Relaxed structures: Ru3GaGe2

The Ga and Ge atoms of Ru3GaGe2 were arranged in different patterns on the sites that they share. All patterns used one cell of 12 atoms with 6 of these sites, and the atoms and the lattice relaxed.

Ru3GaGe2 (P-6m2), relaxed in r2SCAN:
{"group": "P-6m2", "cell": {"a": 5.342, "c": 4.039}, "sites": [["Ga", "1b", 0, 0, 0.5], ["Ge", "1d", "1/3", "2/3", 0.5], ["Ge", "1e", "2/3", "1/3", 0], ["Ru", "3j", 0.1668, 0.3336, 0]]}

Ru3GaGe2 (P-6m2), relaxed in PBEsol:
{"group": "P-6m2", "cell": {"a": 5.312, "c": 4.038}, "sites": [["Ga", "1b", 0, 0, 0.5], ["Ge", "1d", "1/3", "2/3", 0.5], ["Ge", "1e", "2/3", "1/3", 0], ["Ru", "3j", 0.1667, 0.3335, 0]]}

Ru3GaGe2 (P63/mmc), unstable to distortion according to a learned potential, relaxed in PBEsol:
{"group": "P6_3/mmc", "cell": {"a": 5.312, "c": 8.075}, "sites": [["Ga", "2c", "1/3", "2/3", 0.25], ["Ge", "2a", 0, 0, 0], ["Ge", "2d", "1/3", "2/3", 0.75], ["Ru", "6g", 0, 0.5, 0]]}
